Relaxed structures from a DFT study of N on Si's site in CoSi (P213)

They can include metastable forms and reference structures, such as a clean host or a free molecule. Learned potentials proposed many of the starting structures, and made any amorphous part.

A periodic cell (Co64NSi63), relaxed in PBEsol:
128
Lattice="0 8.7709 8.7709 8.7709 0 8.7709 8.7709 8.7709 0" pbc="T T T"
Co 0.635 0.636 0.635
Co 5.002 5.011 0.646
Co 3.704 2.818 1.641
Co 8.135 7.22 1.557
Co 1.638 3.707 2.816
Co 6.001 3.752 2.817
Co 5.937 8.127 2.832
Co 10.334 8.139 2.836
Si 5.032 5.837 2.912
Si 9.427 10.25 2.874
N 3.369 3.374 3.372
Co 2.815 1.642 3.705
Co 7.217 5.945 3.745
Si 8.079 8.079 3.704
Co 7.218 10.322 3.75
Co 2.817 6 3.75
Co 5.01 0.647 5.002
Si 5.836 2.913 5.032
Co 0.645 5.003 5.009
Co 5.039 5.04 5.039
Co 9.412 5.029 5.029
Co 5.028 9.413 5.028
Co 9.414 9.413 5.025
Si 5.884 7.258 5.072
Si 10.279 7.268 5.074
Si 10.279 11.65 5.119
Si 2.912 5.033 5.837
Co 8.126 2.833 5.937
Si 7.257 5.073 5.885
Co 3.745 7.219 5.944
Co 8.132 7.218 5.939
Co 12.518 7.225 5.935
Si 7.265 9.457 5.895
Si 11.651 9.473 5.885
Co 8.129 11.602 5.945
Co 3.751 2.818 6
Co 5.944 3.746 7.218
Co 10.321 3.751 7.218
Co 1.557 8.136 7.219
Co 5.939 8.134 7.217
Co 10.326 8.137 7.214
Co 14.711 8.136 7.213
Co 5.935 12.52 7.224
Co 10.327 12.526 7.229
Si 5.072 5.886 7.257
Si 9.455 5.896 7.265
Si 5.074 10.28 7.267
Si 9.456 10.279 7.272
Si 13.847 10.278 7.268
Si 9.467 14.66 7.258
Co 7.219 1.558 8.135
Si 8.078 3.705 8.079
Co 2.831 5.939 8.126
Co 7.217 5.94 8.133
Co 11.601 5.946 8.129
Si 3.703 8.081 8.078
Si 8.083 8.084 8.083
Si 12.47 8.09 8.083
Co 2.836 10.336 8.138
Co 7.214 10.328 8.136
Co 11.594 10.322 8.146
Si 8.083 12.472 8.089
Si 12.47 12.474 8.09
Co 7.213 14.712 8.135
Si 10.248 2.876 9.427
Co 5.027 5.03 9.412
Co 9.412 5.026 9.415
Co 5.024 9.416 9.412
Co 9.408 9.41 9.408
Co 13.8 9.412 9.412
Co 9.412 13.802 9.411
Si 5.895 7.267 9.456
Si 10.277 7.274 9.457
Si 14.659 7.259 9.468
Si 5.885 11.652 9.472
Si 10.28 11.657 9.463
Si 14.661 11.655 9.458
Si 10.275 16.03 9.455
Si 2.874 9.429 10.249
Co 8.138 2.837 10.334
Si 7.267 5.075 10.279
Si 11.648 5.121 10.28
Co 3.75 7.22 10.321
Co 8.136 7.215 10.327
Co 12.524 7.23 10.327
Si 7.272 9.458 10.278
Si 11.655 9.464 10.28
Si 16.028 9.456 10.275
Co 8.146 11.595 10.321
Co 12.521 11.607 10.329
Si 7.267 13.849 10.277
Si 11.653 13.846 10.274
Co 5.944 8.131 11.601
Co 10.32 8.148 11.594
Si 5.119 10.282 11.649
Co 10.328 12.523 11.606
Co 14.713 12.518 11.606
Si 9.472 5.887 11.651
Si 9.463 10.281 11.656
Si 13.845 10.275 11.653
Si 9.458 14.663 11.654
Si 13.847 14.662 11.652
Co 7.223 5.937 12.519
Si 8.088 8.084 12.471
Si 12.472 8.091 12.471
Co 7.229 10.328 12.525
Co 11.606 10.33 12.522
Si 8.09 12.472 12.473
Si 12.471 12.472 12.471
Si 16.854 12.465 12.474
Co 11.605 14.715 12.517
Si 12.474 16.856 12.464
Si 10.277 7.268 13.847
Co 9.411 9.413 13.8
Si 10.274 11.654 13.845
Si 14.66 11.652 13.848
Co 13.796 13.797 13.797
Si 14.665 16.039 13.841
Co 8.134 7.214 14.711
Si 7.257 9.469 14.66
Si 11.654 9.459 14.661
Co 12.516 11.607 14.713
Si 11.651 13.849 14.661
Si 16.038 13.843 14.665
Si 9.455 10.276 16.029
Si 13.841 14.666 16.038
Si 12.463 12.476 16.855
Si 16.852 16.854 16.853

A periodic cell (Co64NSi63, net moment 2.1 μB), relaxed in r2SCAN:
128
Lattice="0 8.764 8.764 8.764 0 8.764 8.764 8.764 0" pbc="T T T"
Co 0.632 0.632 0.632
Co 4.998 5.008 0.648
Co 3.7 2.802 1.631
Co 8.126 7.209 1.56
Co 1.631 3.7 2.802
Co 6.014 3.753 2.828
Co 5.933 8.122 2.827
Co 10.324 8.128 2.834
Si 5.033 5.847 2.898
Si 9.412 10.236 2.866
N 3.347 3.347 3.347
Co 2.802 1.631 3.7
Si 8.074 8.074 3.7
Co 7.21 10.311 3.745
Co 7.198 5.932 3.753
Co 2.828 6.014 3.753
Co 5.008 0.648 4.998
Si 5.847 2.898 5.033
Co 0.648 4.998 5.008
Co 5.024 5.024 5.024
Co 9.409 5.027 5.025
Co 5.025 9.409 5.027
Co 9.403 9.402 5.02
Si 5.887 7.264 5.064
Si 10.273 7.26 5.066
Si 10.258 11.633 5.112
Si 2.898 5.033 5.847
Co 8.122 2.827 5.933
Si 7.264 5.064 5.887
Co 3.753 7.198 5.932
Co 8.124 7.21 5.929
Co 12.508 7.22 5.927
Si 7.257 9.447 5.892
Si 11.639 9.461 5.878
Co 8.116 11.592 5.94
Co 3.753 2.828 6.014
Co 10.311 3.745 7.21
Co 5.932 3.753 7.198
Co 1.56 8.126 7.209
Co 5.929 8.124 7.21
Co 10.313 8.127 7.208
Co 14.7 8.126 7.206
Co 5.927 12.508 7.22
Co 10.32 12.506 7.225
Si 5.064 5.887 7.264
Si 9.447 5.892 7.257
Si 5.066 10.273 7.26
Si 9.441 10.266 7.261
Si 13.838 10.261 7.258
Si 9.455 14.647 7.253
Co 7.209 1.56 8.126
Si 8.074 3.7 8.074
Co 2.827 5.933 8.122
Co 7.21 5.929 8.124
Co 11.592 5.94 8.116
Si 3.7 8.074 8.074
Si 8.077 8.077 8.077
Si 12.458 8.085 8.073
Co 2.834 10.324 8.128
Co 7.208 10.313 8.127
Co 11.581 10.324 8.126
Si 8.073 12.458 8.085
Si 12.458 12.472 8.099
Co 7.206 14.7 8.126
Si 10.236 2.866 9.412
Co 5.027 5.025 9.409
Co 9.402 5.02 9.403
Si 5.892 7.257 9.447
Si 10.266 7.261 9.441
Co 5.02 9.403 9.402
Co 9.404 9.404 9.404
Co 13.785 9.403 9.402
Co 9.402 13.785 9.403
Si 10.266 16.012 9.446
Si 14.647 7.253 9.455
Si 5.878 11.639 9.461
Si 10.271 11.644 9.459
Si 14.649 11.642 9.453
Si 2.866 9.412 10.236
Co 8.128 2.834 10.324
Si 7.26 5.066 10.273
Si 11.633 5.112 10.258
Co 3.745 7.21 10.311
Co 8.127 7.208 10.313
Co 12.506 7.225 10.32
Si 7.261 9.441 10.266
Si 16.012 9.446 10.266
Si 11.644 9.459 10.271
Co 8.126 11.581 10.324
Co 12.509 11.598 10.319
Si 7.258 13.838 10.261
Si 11.641 13.832 10.27
Si 9.461 5.878 11.639
Co 5.94 8.116 11.592
Co 10.324 8.126 11.581
Si 5.112 10.258 11.633
Si 9.459 10.271 11.644
Si 13.832 10.27 11.641
Co 10.319 12.509 11.598
Co 14.7 12.505 11.598
Si 9.453 14.649 11.642
Si 13.835 14.65 11.642
Co 7.22 5.927 12.508
Si 8.085 8.073 12.458
Si 12.472 8.099 12.458
Co 7.225 10.32 12.506
Co 11.598 10.319 12.509
Si 8.099 12.458 12.472
Si 12.463 12.463 12.463
Si 16.84 12.455 12.465
Co 11.598 14.7 12.505
Si 12.465 16.84 12.455
Si 10.261 7.258 13.838
Co 9.403 9.402 13.785
Si 10.27 11.641 13.832
Si 14.65 11.642 13.835
Co 13.786 13.786 13.786
Si 14.654 16.022 13.827
Si 7.253 9.455 14.647
Si 11.642 9.453 14.649
Si 11.642 13.835 14.65
Co 8.126 7.206 14.7
Co 12.505 11.598 14.7
Si 16.022 13.827 14.654
Si 9.446 10.266 16.012
Si 13.827 14.654 16.022
Si 12.455 12.465 16.84
Si 16.84 16.84 16.84
